Orthorhombic BeAg2I2Br2 from first principles

BeAg2I2Br2 was built from BeAg2I4 (I-42m; itself a constructed crystal) by replacing 50% of the I by Br in an ordered pattern.

Method
Our DFT code relaxed the cell in r2SCAN, with our DFT code's soft PAW datasets, plane waves to 500 eV, Gaussian smearing of 0.02 eV. That geometry also served for the hybrid HSE06 (VASP). A copy was also relaxed with PBEsol (our DFT code).

Computing times, on virtual CPUs of a shared AMD EPYC server
Method | k-points | One run
r2SCAN (our DFT code) | 5×5×5 | 64 s on 1 CPU
PBEsol (our DFT code) | 5×5×5 | 40 s on 1 CPU
rSCAN (VASP) | 5×5×5 | not given
CAM-B3LYP (VASP) | 3×3×3 | not given
HSE06 (VASP) | 3×3×3 | not given
HSE06+BSE (VASP) | 6×6×6 | not given
One run is the wall time to compute the 7-atom cell from scratch, at fixed geometry with those k-points, plus any analysis of its bands, orbitals and charges, which differs between methods. The time of a method with +BSE in its name includes its semilocal bands and screening, but not the run whose gap it borrows.

Spin-orbit coupling is left out of the properties listed below, though the crystal holds I. The formation energy's elemental references include the Br2 molecule and the I2 molecule.

Structure
The crystal is orthorhombic (Fmm2). Its primitive cell in extended XYZ format, in Å:
7
Lattice="-3.2732 3.2732 5.6362 3.2732 -3.2732 5.6362 3.0594 3.0594 -5.6362" pbc="T T T"
Be 0 0 0.087
Ag 3.166 -0.107 2.825
Ag -0.107 3.166 2.825
Br -1.941 1.941 6.823
Br 1.941 -1.941 6.823
I 1.604 1.604 4.399
I 1.455 1.455 -1.237

Properties
Property | Method and value
Band gap (eV) | r2SCAN gives 2.88, HSE06 gives 3.60, PBEsol gives 2.31
Formation energy (eV/atom) | r2SCAN gives −0.722, PBEsol gives −0.623
Volume per atom (Å³) | r2SCAN gives 32.25, PBEsol gives 30.51
Mean static permittivity | PBEsol gives 6.4
Bulk modulus (GPa) | PBEsol gives 17

In r2SCAN the valence edge is mainly I p and Ag d. CAM-B3LYP typically makes a semiconductor's gap 2.5 eV too wide. The hybrid CAM-B3LYP in the program VASP disagrees on the band gap, giving 6.31 eV. M11-L in the program VASP has no result, as it failed a test of convergence. Excitons were added by the Bethe-Salpeter equation (HSE06+BSE, in VASP), on r2SCAN bands moved rigidly to the gap of HSE06. The equation's k-mesh and limited bands can put its refractive index 5% off, or 10% near the absorption edge. HSE06's gap is often 1 to 3 eV too narrow in a wide-gap crystal, and about 1 eV in a thin film, which puts the excitons too low by as much, and an index up to 15% too high. In HSE06+BSE, the mean refractive index at 589 nm is 2.16.

Stability
At 0 K, r2SCAN finds a vibration that is very soft or unstable, though PBEsol finds no imaginary vibration at the zone centre.